Relaxed point defects in BaPbCl2F2 (P4mm)

Each is one defect in a periodic cell, named by the atoms that it adds and removes. Nearby atoms may have rearranged, and its site needn't be the most stable one. Unless it was free, the lattice is the bulk crystal's, which may come from another functional.

One interstitial Pb atom (Ba8Cl16F16Pb9, charge +4), loosely relaxed in r2SCAN:
49
Lattice="0 8.5256 -7.2245 8.5256 0 -7.2245 -8.5256 0 -7.2245" pbc="T T T"
Cl 0.025 4.192 -17.764
Cl 4.593 8.38 -17.52
Cl 2.126 6.778 -15.829
Cl -2.185 6.419 -15.627
Ba -0.071 4.304 -14.639
Ba -0.139 8.504 -14.238
Ba 4.411 8.498 -14.237
F 2.117 4.511 -13.107
F 3.94 2.242 -12.91
F 0.281 2.253 -12.919
F -2.09 4.226 -12.905
F -4.219 6.3 -12.893
F -0.057 6.327 -12.889
F 4.285 6.334 -12.853
F 2.138 8.503 -12.877
F -2.244 8.506 -12.761
F -6.394 8.355 -12.51
Pb 2.112 2.894 -11.732
Pb -6.375 5.826 -11.745
Pb -2.079 6.28 -11.58
Pb 6.384 6.287 -11.579
Pb -2.3 2.204 -11.478
Pb 2.171 6.68 -11.316
Cl -4.322 0.023 -10.468
Cl -4.28 4.194 -10.516
Cl 0.154 4.247 -10.498
Cl 4.072 4.23 -10.49
Cl -0.318 0.007 -10.255
Pb 2.146 0.318 -10.296
Cl -2.183 2.097 -8.318
Cl 6.429 2.089 -8.329
Cl -6.395 2.156 -8.342
Cl -2.072 6.416 -8.32
Cl 2.134 1.922 -8.214
Cl 2.134 6.381 -8.225
Ba -4.198 4.299 -7.385
Ba -0.077 4.229 -7.306
Ba 4.34 4.23 -7.323
Ba -8.47 0.002 -7.195
Ba -4.311 0.001 -7.189
F 2.139 4.022 -5.868
F -2.175 4.212 -5.662
F -0.006 6.313 -5.654
F -0.047 2.15 -5.632
F 4.312 2.152 -5.642
F 6.52 0.004 -5.529
Pb -1.961 2.183 -4.227
Pb 2.127 1.993 -4.145
Cl 0.064 0.037 -3.249

One interstitial Pb atom (Ba8Cl16F16Pb9, charge +2), loosely relaxed in r2SCAN:
49
Lattice="0 8.5256 -7.2245 8.5256 0 -7.2245 -8.5256 0 -7.2245" pbc="T T T"
Ba 0.041 8.523 -21.604
Cl 0.079 4.219 -17.684
Cl -4.349 8.515 -17.634
Cl -0.572 8.514 -17.466
Pb 2.131 8.515 -17.544
Cl 2.133 6.503 -15.551
Cl -2.205 6.373 -15.497
Ba -0.06 4.323 -14.523
Ba -4.305 8.524 -14.38
Ba -0.115 8.523 -14.31
Ba 4.377 8.522 -14.31
F 2.132 4.494 -13.03
F -2.132 4.261 -12.871
F 2.131 8.524 -12.866
F 0.009 2.225 -12.842
F -4.273 6.301 -12.841
F -0.041 6.391 -12.843
F 4.297 6.391 -12.842
F -2.192 8.524 -12.802
F 6.453 8.522 -12.802
Pb 2.133 2.759 -11.675
Pb -6.398 5.767 -11.669
Pb -2.161 2.186 -11.512
Pb -2.103 6.339 -11.513
Pb 6.363 6.341 -11.499
Pb 2.137 6.587 -11.344
Cl -4.349 4.218 -10.454
Cl 0.085 4.301 -10.453
Cl 4.181 4.302 -10.458
Cl 4.832 0.007 -10.243
Cl 2.128 2.019 -8.327
Cl -2.203 2.148 -8.283
Cl 6.466 2.15 -8.271
Cl -2.059 6.377 -8.285
Cl -6.395 2.175 -8.222
Cl 2.129 6.347 -8.22
Ba -0.067 4.205 -7.297
Ba 4.322 4.204 -7.298
Ba -4.198 4.321 -7.297
F 2.128 4.027 -5.798
F -0.033 2.131 -5.617
F 4.303 2.132 -5.62
F -4.271 2.223 -5.621
F -2.132 4.261 -5.644
F 0.009 6.302 -5.62
F -6.395 0.002 -5.521
Pb -2.103 2.184 -4.274
Pb 2.124 1.933 -4.118
Cl 0.085 0.007 -3.184

One interstitial Pb atom (Ba8Cl16F16Pb9, charge +3, atomic moments summing to 0.9 μB), relaxed in r2SCAN:
49
Lattice="0 8.5256 -7.2245 8.5256 0 -7.2245 -8.5256 0 -7.2245" pbc="T T T"
Ba 0.041 8.524 -21.604
F 2.131 8.522 -19.857
Cl 0.097 4.227 -17.698
Cl -4.336 8.521 -17.645
Pb 2.126 8.525 -17.514
Cl 4.689 8.468 -17.449
Cl 2.129 6.582 -15.587
Cl -2.182 6.414 -15.536
Ba -0.069 4.311 -14.562
Ba -4.304 8.523 -14.381
Ba 4.394 8.52 -14.228
F 2.124 4.484 -13.058
F 0.01 2.234 -12.863
F -2.132 4.26 -12.892
F -4.273 6.29 -12.862
F -0.056 6.355 -12.847
F 4.32 6.361 -12.829
F 2.131 8.524 -12.845
F -2.231 8.515 -12.742
Pb 2.115 2.761 -11.705
Pb -6.38 5.764 -11.703
Pb -2.186 2.226 -11.53
Pb -2.078 6.295 -11.532
Pb 6.36 6.313 -11.508
Pb 2.143 6.589 -11.311
Cl -4.349 4.226 -10.459
Cl 0.086 4.295 -10.459
Cl 4.162 4.293 -10.473
Cl -0.426 0.052 -10.221
Cl 2.132 1.943 -8.361
Cl -2.192 2.115 -8.291
Cl 6.442 2.109 -8.313
Cl -2.072 6.407 -8.293
Cl -6.394 2.164 -8.219
Cl 2.129 6.359 -8.22
Ba -0.072 4.216 -7.309
Ba 4.33 4.216 -7.336
Ba -4.193 4.309 -7.311
Ba -0.132 0 -7.005
F 2.138 4.037 -5.831
F -4.291 2.219 -5.621
F -0.056 2.161 -5.604
F 4.318 2.167 -5.623
F -2.133 4.261 -5.64
F 0.027 6.306 -5.62
F 6.492 0.004 -5.516
Pb -2.099 2.211 -4.284
Pb 2.119 1.934 -4.086
Cl 0.071 0.001 -3.197

One interstitial Pb atom (Ba8Cl16F16Pb9, charge +1, atomic moments summing to 0.6 μB), loosely relaxed in r2SCAN:
49
Lattice="0 8.5256 -7.2245 8.5256 0 -7.2245 -8.5256 0 -7.2245" pbc="T T T"
Pb 2.129 8.503 -18.025
Cl -4.346 8.521 -17.654
Cl -0.128 4.178 -17.604
Cl -0.543 8.516 -17.46
Cl 2.133 6.471 -15.565
Cl -2.186 6.378 -15.454
Ba -0.026 4.294 -14.458
Ba -8.514 8.522 -14.45
Ba -0.07 8.524 -14.362
Ba 4.332 8.524 -14.363
F 2.13 4.56 -13.04
F -2.133 4.26 -12.878
F 0.038 2.197 -12.789
F -4.306 6.326 -12.786
F -0.02 6.414 -12.841
F 4.275 6.419 -12.837
F 6.443 8.523 -12.846
Pb -2.121 2.164 -11.529
Pb -2.145 6.359 -11.531
Pb 6.413 6.366 -11.516
Pb 2.116 2.917 -11.376
Pb -6.378 5.575 -11.362
Pb 2.145 6.581 -11.405
Cl -4.117 4.188 -10.367
Cl -0.122 4.338 -10.376
Cl 4.364 4.351 -10.386
Cl 4.804 0.005 -10.237
Cl 2.128 2.052 -8.345
Cl -6.39 2.202 -8.311
Cl 2.126 6.329 -8.308
Cl -2.181 2.138 -8.234
Cl 6.444 2.146 -8.23
Cl -2.08 6.385 -8.236
Ba -4.277 0.001 -7.223
Ba -0.038 4.236 -7.226
Ba 4.289 4.232 -7.239
Ba -4.227 4.292 -7.22
F -6.396 0.012 -5.852
F 2.131 3.955 -5.828
F -2.182 0 -5.621
F 2.131 0.001 -5.648
F -0.014 2.107 -5.611
F 4.283 2.111 -5.615
F -4.297 2.191 -5.56
F -2.132 4.26 -5.641
F 0.036 6.334 -5.558
Pb -2.148 2.158 -4.289
Pb 2.117 1.939 -4.181
Cl 0.081 0.008 -3.206

F in place of one Ba atom (Ba7Cl16F17Pb8, charge -1), loosely relaxed in r2SCAN:
48
Lattice="0 8.5256 -7.2245 8.5256 0 -7.2245 -8.5256 0 -7.2245" pbc="T T T"
Cl 0.006 4.179 -17.664
Cl -4.332 8.507 -17.674
Cl 4.438 8.507 -17.607
Cl -2.086 6.421 -15.504
Cl 2.214 6.36 -15.473
Ba 0.04 4.154 -14.511
Ba 4.455 8.515 -14.42
Ba 4.171 4.145 -14.068
F 0.059 6.398 -13.003
F -2.095 4.267 -12.926
F -4.223 6.411 -12.932
F 0.025 2.201 -12.75
F 4.296 6.425 -12.836
F -6.306 8.523 -12.751
F -2.129 0.078 -12.706
F 2.021 4.206 -12.745
F -8.42 6.362 -12.696
Pb -1.966 6.545 -11.78
Pb -1.981 2.106 -11.56
Pb -6.397 6.517 -11.557
Pb 6.522 6.496 -11.571
Pb 2.046 2.021 -11.462
Pb 2.172 6.42 -11.327
Cl 0.034 8.525 -10.578
Cl 4.29 4.266 -10.513
Cl 0.043 0.02 -10.374
Cl 0.015 4.406 -10.38
Cl -3.963 4.538 -10.299
Cl -2.797 5.703 -8.876
Cl -6.25 2.26 -8.392
Cl 2.208 6.355 -8.353
Cl 2.187 2.16 -8.262
Cl 6.382 2.181 -8.346
Cl -2.143 2.187 -8.249
F -1.866 6.62 -7.416
Ba -4.353 0.022 -7.287
Ba 0.076 0.059 -7.259
Ba 4.298 4.273 -7.293
Ba 0.013 4.424 -7.195
F -2.108 0.036 -5.775
F 2.21 0.067 -5.692
F 0.087 2.187 -5.693
F 4.337 2.203 -5.607
F -2.076 4.267 -5.608
F 2.23 4.319 -5.609
F -4.283 1.997 -5.522
Pb 2.069 2.042 -4.305
Pb -2.084 2.159 -4.111

F in place of one Ba atom (Ba7Cl16F17Pb8, charge -3), relaxed in r2SCAN:
48
Lattice="0 8.5256 -7.2245 8.5256 0 -7.2245 -8.5256 0 -7.2245" pbc="T T T"
Cl 0.051 4.115 -17.616
Cl 2.205 6.388 -15.532
Cl -2.08 6.415 -15.395
Ba 0.066 4.137 -14.49
Ba 4.594 8.405 -14.452
F 6.546 6.481 -13.815
F 0.177 6.362 -13.023
F 2.286 8.476 -12.997
F -2.102 4.211 -12.92
F 2.174 4.274 -12.894
F -4.272 6.398 -12.906
F 4.167 6.371 -12.804
F 0.017 2.231 -12.721
F -6.276 8.508 -12.727
F -2.178 0.189 -12.552
F -8.292 6.313 -12.529
Pb -1.959 6.487 -11.742
Pb 6.567 6.522 -11.61
Pb 2.158 2.082 -11.525
Pb -1.988 2.206 -11.455
Pb -6.266 6.475 -11.452
Pb 2.21 6.414 -11.448
Cl -0.035 8.469 -10.627
Cl -4.463 4 -10.526
Cl -4.372 0.029 -10.398
Cl 4.275 0.166 -10.429
Cl 4.252 4.258 -10.434
Cl 0.075 4.366 -10.449
Cl 0.098 0.075 -10.329
Cl -2.537 6.105 -9.115
Cl -6.349 2.14 -8.264
Cl -2.105 2.186 -8.304
Cl 2.136 2.191 -8.281
Cl 6.407 2.158 -8.304
Cl 2.183 6.393 -8.303
Ba -4.351 0.034 -7.261
Ba 4.261 4.238 -7.262
Ba 0.103 0.077 -7.21
Ba -4.215 4.279 -7.199
Ba -0.094 4.569 -7.22
F -2.137 0.135 -5.78
F -0.048 2.25 -5.755
F -4.266 2.145 -5.676
F 4.266 2.092 -5.735
F 2.126 4.261 -5.718
F -2.132 4.126 -5.565
Pb 2.225 2.151 -4.327
Pb -2.027 2.163 -4.216

F in place of one Ba atom (Ba7Cl16F17Pb8, charge -2, atomic moments summing to 0.8 μB), loosely relaxed in r2SCAN:
48
Lattice="0 8.5256 -7.2245 8.5256 0 -7.2245 -8.5256 0 -7.2245" pbc="T T T"
Cl 0.036 4.141 -17.639
Cl 2.209 6.38 -15.51
Cl -2.078 6.412 -15.44
Ba 0.077 4.137 -14.516
Ba 4.499 8.462 -14.437
Ba 4.292 4.257 -14.206
F 6.465 6.41 -14.005
F 0.129 6.385 -13.02
F -2.071 4.239 -12.933
F -4.266 6.425 -12.926
F 2.115 4.258 -12.809
F 4.145 6.44 -12.766
F -2.141 0.178 -12.671
F 0.044 2.236 -12.726
F -8.319 6.348 -12.64
Pb -1.94 6.51 -11.828
Pb 6.559 6.538 -11.711
Pb 2.152 2.074 -11.492
Pb -1.941 2.166 -11.502
Pb -6.312 6.534 -11.499
Pb 2.199 6.409 -11.335
Cl -4.285 4.212 -10.522
Cl 4.262 4.278 -10.465
Cl -0.037 8.463 -10.543
Cl -4.329 0.015 -10.42
Cl 0.067 0.058 -10.372
Cl 4.333 0.092 -10.406
Cl 0.046 4.399 -10.408
Cl -2.79 5.802 -9.135
Cl -6.266 2.223 -8.318
Cl -2.113 2.202 -8.284
Cl 2.162 2.185 -8.288
Cl 6.399 2.152 -8.304
Cl 2.173 6.389 -8.297
Ba -4.346 0.047 -7.286
Ba 0.09 0.064 -7.269
Ba 4.283 4.261 -7.263
Ba -0.049 4.485 -7.197
F -2.108 0.093 -5.79
F 2.225 0.074 -5.727
F 4.271 2.142 -5.68
F 0.069 2.189 -5.701
F 2.164 4.25 -5.674
F -4.278 2.085 -5.599
F -6.277 0.01 -5.515
F -2.065 4.106 -5.523
Pb 2.16 2.102 -4.346
Pb -2.003 2.142 -4.125

F in place of one Pb atom (Ba8Cl16F17Pb7, charge -1), loosely relaxed in r2SCAN:
48
Lattice="0 8.5256 -7.2245 8.5256 0 -7.2245 -8.5256 0 -7.2245" pbc="T T T"
Cl 0.006 4.344 -17.652
Cl 4.46 8.442 -17.694
Cl -0.64 8.02 -17.126
Cl -1.905 6.612 -15.632
Cl 2.149 6.553 -15.577
Ba 0.084 4.318 -14.468
Ba 0.047 0.035 -14.423
F -0.232 2.207 -13.064
F -2.12 4.344 -12.973
F 2.186 4.555 -13.038
F -4.174 6.382 -12.963
F 4.287 6.427 -12.982
F -6.35 8.254 -13.008
F 0.014 6.426 -12.865
F -2.09 8.521 -12.863
Pb 6.306 6.258 -11.698
Pb -1.997 2.274 -11.583
Pb -6.251 6.415 -11.58
Pb 2.168 6.264 -11.467
Pb -2.063 6.453 -11.406
F 0.228 0.592 -10.963
Cl -4.21 4.321 -10.458
Cl -0.066 4.413 -10.474
Cl 4.396 4.38 -10.503
Cl -4.249 0.06 -10.408
Cl 6.391 2.185 -8.354
Cl -1.988 2.15 -8.325
Cl 2.169 2.136 -8.279
Cl -6.37 2.157 -8.349
Cl -2.079 6.425 -8.254
Cl 2.196 6.383 -8.346
Ba 4.32 0.057 -7.275
Ba -4.247 4.268 -7.283
Ba 0.078 4.291 -7.267
Ba 4.287 4.273 -7.311
Ba -4.233 0.074 -7.192
Ba 0.132 0.117 -6.939
F -3.964 2.184 -5.787
F -2.085 4.277 -5.758
F 4.32 2.204 -5.687
F 2.225 4.345 -5.686
F 6.434 0.029 -5.638
F 2.285 0.069 -5.575
F 0.095 2.259 -5.567
F 0.016 6.413 -5.642
Pb -2.228 2.143 -4.234
Pb 2.278 2.151 -4.213
Cl 0.023 0 -3.237

F in place of one Pb atom (Ba8Cl16F17Pb7, charge -3), loosely relaxed in r2SCAN:
48
Lattice="0 8.5256 -7.2245 8.5256 0 -7.2245 -8.5256 0 -7.2245" pbc="T T T"
Ba 0.004 8.511 -21.335
Cl -0.176 4.243 -17.574
Cl -0.088 8.326 -17.647
Cl -4.363 8.418 -17.584
Cl 4.412 8.444 -17.619
Cl -2.148 6.376 -15.452
Cl 2.156 6.396 -15.479
Ba -0.063 8.452 -14.503
Ba -4.254 4.298 -14.433
Ba 4.31 4.299 -14.387
Ba 4.28 8.519 -14.437
Ba 0.188 3.984 -14.32
F 1.802 1.712 -13.981
F -2.123 4.268 -12.895
F 2.23 4.509 -12.917
F 0.061 6.335 -12.947
F -4.117 6.42 -12.947
F 2.094 8.359 -12.93
F -0.501 2.101 -12.755
F 4.249 6.421 -12.834
F -6.409 7.905 -12.771
F 6.269 8.454 -12.748
Pb -2.149 6.454 -11.533
Pb -2.23 2.255 -11.362
Pb 2.102 6.27 -11.449
Pb -6.532 6.24 -11.3
Pb 6.315 6.378 -11.321
Cl -0.117 4.338 -10.396
Cl 4.307 4.32 -10.391
Cl -3.93 4.624 -10.445
Cl -5.971 2.697 -9.097
Cl -2.146 2.113 -8.284
Cl 2.065 6.337 -8.263
Cl 2.111 2.097 -8.152
Cl 6.361 2.093 -8.238
Cl -2.072 6.451 -8.188
Ba -0.027 4.245 -7.23
Ba -4.541 0.167 -7.085
F -2.168 0.077 -5.705
F -0.141 2.086 -5.701
F -3.996 2.222 -5.691
F 4.281 2.152 -5.619
F -2.11 4.272 -5.618
F 2.11 4.266 -5.611
F -0.056 6.236 -5.525
Pb 2.002 1.974 -4.424
Pb -2.258 2.112 -4.207
Cl 0.094 0.106 -3.101

F in place of one Pb atom (Ba8Cl16F17Pb7, charge -2, atomic moments summing to 0.9 μB), loosely relaxed in r2SCAN:
48
Lattice="0 8.5256 -7.2245 8.5256 0 -7.2245 -8.5256 0 -7.2245" pbc="T T T"
Ba -0.032 8.487 -21.456
Cl -0.095 8.373 -17.652
Cl -4.358 8.438 -17.556
Cl 4.405 8.444 -17.616
Cl -0.085 4.218 -17.55
Cl 2.152 6.389 -15.472
Cl -2.163 6.355 -15.442
Ba -0.06 8.461 -14.514
Ba -4.282 4.261 -14.416
Ba 4.249 8.517 -14.444
Ba 0.112 4.086 -14.332
Ba 4.328 4.32 -14.183
F -2.147 4.244 -12.86
F 2.152 4.508 -12.884
F -4.154 6.384 -12.894
F -0.034 6.377 -12.889
F 2.07 8.407 -12.905
F -2.139 8.51 -12.875
F -0.373 2.087 -12.818
F 4.247 6.476 -12.761
F -6.436 8.076 -12.828
F 6.287 8.495 -12.764
Pb -2.15 6.43 -11.515
Pb -2.136 2.138 -11.41
Pb 2.073 6.269 -11.381
Pb -6.552 6.353 -11.36
Pb 6.33 6.39 -11.285
Cl -0.105 4.349 -10.395
Cl 4.302 4.321 -10.414
Cl -4.094 4.458 -10.416
Cl -5.708 2.844 -9.065
Cl -2.15 2.124 -8.262
Cl 2.081 6.334 -8.254
Cl 6.353 2.11 -8.243
Cl -2.124 6.404 -8.197
Cl 2.104 2.095 -8.144
F -6.75 1.717 -7.294
Ba -0.027 4.23 -7.227
Ba -4.45 0.099 -7.103
F -4.013 2.146 -5.654
F -0.108 2.065 -5.683
F 4.27 2.119 -5.608
F 2.092 4.266 -5.607
F -2.056 4.265 -5.534
F -0.046 6.275 -5.54
Pb 1.993 1.98 -4.493
Pb -2.26 2.077 -4.152
Cl 0.081 0.092 -3.087

Cl in place of one Ba atom (Ba7Cl17F16Pb8, charge +1), loosely relaxed in r2SCAN:
48
Lattice="0 8.5256 -7.2245 8.5256 0 -7.2245 -8.5256 0 -7.2245" pbc="T T T"
Cl -4.196 8.466 -17.738
Cl -0.083 4.263 -17.614
Cl 2.174 6.429 -15.471
Cl -2.117 6.436 -15.294
Ba 0.032 4.175 -14.472
Ba 4.167 4.215 -14.132
F 6.535 7.728 -13.421
F -2.155 4.245 -12.852
F -4.321 6.429 -12.904
F 0.071 6.46 -12.89
F -0.013 2.172 -12.763
F 4.16 6.425 -12.844
F 2.036 4.226 -12.728
F -6.3 4.266 -12.709
Pb -2.096 6.516 -11.956
Pb 2.039 2.023 -11.48
Pb -6.454 6.579 -11.525
Pb -1.859 2.264 -11.384
Pb 6.575 6.344 -11.445
Pb 2.284 6.36 -11.406
Cl 4.309 4.29 -10.509
Cl -0.065 0.04 -10.413
Cl -0.126 4.22 -10.356
Cl 4.382 0.079 -10.342
Cl -3.812 4.739 -9.983
Cl -0.187 8.256 -9.945
Cl -2.576 6.035 -8.898
Cl -6.27 2.292 -8.41
Cl 2.175 6.299 -8.363
Cl 2.121 2.155 -8.272
Cl 6.28 2.26 -8.332
Cl -2.166 2.22 -8.249
Cl -0.92 7.891 -8.033
Ba -4.405 0.05 -7.328
Ba 0.033 0.073 -7.247
Ba 4.231 4.271 -7.25
Ba 4.243 0.09 -7.084
Ba 0.07 4.287 -7.114
F -2.122 0.131 -5.701
F -2.101 4.389 -5.66
F -6.344 0.021 -5.536
F 2.049 0.051 -5.496
F -4.305 2.06 -5.549
F 0.088 2.109 -5.548
F 4.2 2.234 -5.54
F 0.122 6.281 -5.475
Pb 2.136 2.16 -4.285
Pb -2.31 2.185 -4.099

Cl in place of one Ba atom (Ba7Cl17F16Pb8, charge -1), loosely relaxed in r2SCAN:
48
Lattice="0 8.5256 -7.2245 8.5256 0 -7.2245 -8.5256 0 -7.2245" pbc="T T T"
Cl 0.004 4.29 -17.65
Cl 4.228 8.519 -17.651
Cl -2.117 6.406 -15.488
Cl 2.117 6.403 -15.477
Ba -0.002 4.17 -14.462
Ba 4.346 8.521 -14.461
Ba 0.006 8.524 -14.342
F -2.137 4.247 -12.892
F 2.134 4.245 -12.893
F -4.279 6.385 -12.894
F 4.284 6.391 -12.887
F -0.001 2.153 -12.797
F 0 6.392 -12.791
F -6.367 8.515 -12.796
F -2.128 8.522 -12.789
F 6.37 8.523 -12.795
Pb -2.041 2.024 -11.523
Pb 2.02 2.01 -11.52
Pb -2.251 6.269 -11.509
Pb 2.242 6.257 -11.517
Pb -6.485 6.482 -11.521
Pb 6.496 6.488 -11.525
Cl -4.262 4.26 -10.518
Cl 4.261 4.265 -10.519
Cl -4.222 0.019 -10.426
Cl 0.005 4.241 -10.43
Cl 0.001 0.001 -10.345
Cl -6.273 2.248 -8.42
Cl 6.268 2.255 -8.43
Cl -2.256 6.265 -8.421
Cl 2.255 6.28 -8.427
Cl -2.113 2.121 -8.252
Cl 2.118 2.12 -8.26
Ba -4.257 4.27 -7.259
Ba 4.266 4.26 -7.272
Ba -4.346 0 -7.231
Ba 0.002 4.352 -7.235
F -4.277 2.135 -5.669
F 4.287 2.135 -5.668
F -2.133 4.282 -5.662
F 2.141 4.279 -5.669
F 2.133 0.007 -5.563
F 0.001 2.133 -5.567
F 0.004 6.363 -5.566
Pb -2.253 2.247 -4.291
Pb 2.254 2.246 -4.286
Cl -0.004 0.003 -2.732
Cl -0.003 0.004 -0.752

Cl in place of one Ba atom (Ba7Cl17F16Pb8, charge -3), loosely relaxed in r2SCAN:
48
Lattice="0 8.5256 -7.2245 8.5256 0 -7.2245 -8.5256 0 -7.2245" pbc="T T T"
Cl 0.126 3.886 -17.494
Cl -2.086 6.444 -15.556
Cl 2.148 6.391 -15.502
Ba -0.035 4.194 -14.426
Ba -4.336 8.498 -14.422
Ba 4.195 4.202 -14.326
Cl 7.607 7.619 -14.123
F 0.05 6.427 -12.989
F 2.258 8.46 -13.044
F -2.197 4.299 -12.888
F -4.22 6.336 -12.892
F 4.326 6.449 -12.921
F 2.079 4.348 -12.837
F -0.157 2.276 -12.659
F -6.263 8.359 -12.659
F -2.606 0.355 -12.287
F -8.206 5.933 -12.265
Pb 2.025 2.006 -11.713
Pb 6.683 6.713 -11.732
Pb -1.953 6.578 -11.558
Pb -2.14 2.376 -11.356
Pb -6.158 6.342 -11.377
Pb 2.266 6.472 -11.446
Cl 4.267 4.306 -10.558
Cl -0.052 8.504 -10.579
Cl 4.411 0.082 -10.451
Cl 0.042 0.081 -10.391
Cl 0.072 4.433 -10.445
Cl -4.63 0.121 -10.269
Cl -4.645 3.869 -10.325
Cl -2.626 5.912 -8.849
Cl 2.137 2.162 -8.369
Cl 6.344 2.245 -8.367
Cl 2.229 6.364 -8.356
Cl -2.14 2.161 -8.261
Cl -6.498 2.034 -7.778
Ba 4.266 4.281 -7.363
Ba 4.539 -0.001 -7.284
Ba 0.059 0.064 -7.259
Ba -0.014 4.555 -7.272
F -2.103 0.066 -5.761
F 4.184 2.205 -5.785
F -0.073 2.264 -5.814
F 2.2 4.233 -5.756
F -2.089 4.337 -5.688
F -4.197 2.086 -5.611
Pb 2.148 2.129 -4.431
Pb -2.027 2.255 -4.227

Cl in place of one Ba atom (Ba7Cl17F16Pb8, charge -2, atomic moments summing to 0.8 μB), loosely relaxed in r2SCAN:
48
Lattice="0 8.5256 -7.2245 8.5256 0 -7.2245 -8.5256 0 -7.2245" pbc="T T T"
Cl 0.018 4.133 -17.581
Cl -2.095 6.443 -15.497
Cl 2.167 6.404 -15.456
Ba -0.004 4.158 -14.446
Ba 4.181 4.182 -14.318
F 0.024 6.392 -12.965
F -2.146 4.265 -12.881
F -4.268 6.391 -12.884
F 4.366 6.429 -12.895
F 2.077 4.291 -12.811
F -0.064 2.222 -12.683
F -6.323 8.462 -12.688
F -2.315 0.17 -12.491
F -8.357 6.209 -12.486
Pb -2.006 6.519 -11.64
Pb 1.995 1.993 -11.526
Pb 6.506 6.501 -11.533
Pb -2.134 2.216 -11.432
Pb -6.312 6.399 -11.427
Pb 2.205 6.409 -11.39
Cl 4.3 4.351 -10.509
Cl -4.399 0.036 -10.356
Cl 4.398 0.063 -10.414
Cl -4.447 4.084 -10.383
Cl 0.058 4.415 -10.415
Cl 0.059 0.061 -10.326
Cl -2.567 5.967 -8.769
Cl 6.336 2.251 -8.369
Cl 2.227 6.363 -8.362
Cl 2.169 2.178 -8.313
Cl -6.456 2.08 -8.173
Cl -2.125 2.172 -8.232
Cl -1.016 7.517 -7.485
Ba 4.273 4.286 -7.269
Ba -4.377 0.01 -7.22
Ba 4.445 0.027 -7.218
Ba 0.066 0.068 -7.195
Ba 0.016 4.451 -7.22
F -2.144 0.044 -5.738
F 2.234 0.052 -5.708
F 0.021 2.237 -5.706
F 4.273 2.18 -5.663
F 2.168 4.271 -5.663
F -2.105 4.402 -5.679
F -4.252 2.083 -5.588
Pb 2.148 2.146 -4.239
Pb -2.08 2.16 -4.176
Cl -0.054 0 -3.403

Cl in place of one Pb atom (Ba8Cl17F16Pb7, charge -1), loosely relaxed in r2SCAN:
48
Lattice="0 8.5256 -7.2245 8.5256 0 -7.2245 -8.5256 0 -7.2245" pbc="T T T"
Cl -0.027 4.288 -17.646
Cl -0.185 8.354 -17.64
Cl -4.246 8.508 -17.645
Cl 2.13 6.475 -15.587
Cl -2.134 6.396 -15.436
Ba 0.026 4.234 -14.426
Ba -4.238 4.275 -14.373
Ba -0.02 8.505 -14.371
F -0.342 2.082 -13.082
F 2.179 4.604 -13.081
F -6.445 8.187 -13.084
F 4.312 6.421 -12.925
F 6.369 8.475 -12.921
F -2.089 4.347 -12.805
F -4.194 6.434 -12.829
F -0.083 6.353 -12.808
F 2.176 8.426 -12.849
F -2.176 8.456 -12.826
Pb -2.15 6.407 -11.581
Pb -2.074 1.957 -11.514
Pb 2.302 6.337 -11.515
Pb -6.541 6.464 -11.505
Pb 6.405 6.383 -11.41
Cl 2.141 2.119 -10.851
Cl 3.823 0.437 -10.602
Cl 0.558 3.699 -10.615
Cl -4.304 4.234 -10.477
Cl 4.436 4.442 -10.415
Cl -6.396 2.135 -8.359
Cl -2.048 2.144 -8.371
Cl 6.314 2.129 -8.366
Cl 2.12 6.306 -8.371
Cl -2.121 6.385 -8.414
Cl 2.127 2.132 -7.748
Ba 4.268 0 -7.271
Ba -4.261 4.269 -7.293
Ba -4.299 0.036 -7.21
Ba -0.004 4.261 -7.242
F -3.932 2.184 -5.86
F -2.114 4.312 -5.692
F -0.052 6.374 -5.694
F 4.364 2.087 -5.624
F -0.101 2.169 -5.617
F 2.094 4.369 -5.617
Pb 2.125 2.124 -4.342
Pb -2.211 2.28 -4.281
Cl 0.04 0.042 -3.253
Ba -0.005 0 -0.069

Cl in place of one Pb atom (Ba8Cl17F16Pb7, charge -3), loosely relaxed in r2SCAN:
48
Lattice="0 8.5256 -7.2245 8.5256 0 -7.2245 -8.5256 0 -7.2245" pbc="T T T"
Cl -0.089 8.444 -17.713
Cl 4.278 8.37 -17.689
Cl 0.008 4.262 -17.55
Cl 2.119 6.451 -15.527
Cl -2.127 6.401 -15.44
Ba -0.004 8.523 -14.474
Ba 4.273 8.523 -14.498
Ba 0.057 0.053 -14.246
Ba 0.059 4.201 -14.229
Ba 4.218 4.214 -14.234
F -0.823 2.125 -13.106
F -6.404 7.696 -13.097
F 2.139 4.943 -13.023
F 2.149 8.52 -12.872
F -2.205 4.369 -12.84
F -4.156 6.311 -12.841
F -0.061 6.472 -12.839
F 4.326 6.482 -12.844
F 6.313 8.417 -12.845
F -2.051 8.465 -12.834
Cl 2.049 2.05 -12.714
Pb -2.117 6.397 -11.445
Pb 6.421 6.417 -11.432
Pb 2.193 6.473 -11.387
Pb -2.183 2.139 -11.34
Pb -6.342 6.336 -11.331
Cl -0.131 4.297 -10.466
Cl 4.346 4.352 -10.496
Cl -4.27 0.015 -10.322
Cl -4.247 4.271 -10.34
Cl -6.357 2.171 -8.595
Cl 6.296 2.119 -8.386
Cl 2.133 6.3 -8.381
Cl -2.073 2.129 -8.3
Cl 2.137 2.134 -8.216
Cl -2.13 6.392 -8.237
Ba 0.008 4.276 -7.27
Ba 4.277 4.271 -7.269
Ba -4.326 0.058 -6.987
F -3.591 2.139 -5.782
F -0.002 2.148 -5.649
F 4.306 2.135 -5.645
F -2.037 4.312 -5.613
F 2.145 4.293 -5.643
F -0.132 6.318 -5.634
Pb 2.153 2.137 -4.272
Pb -2.033 2.195 -4.172
Cl 0.053 0.044 -3.121
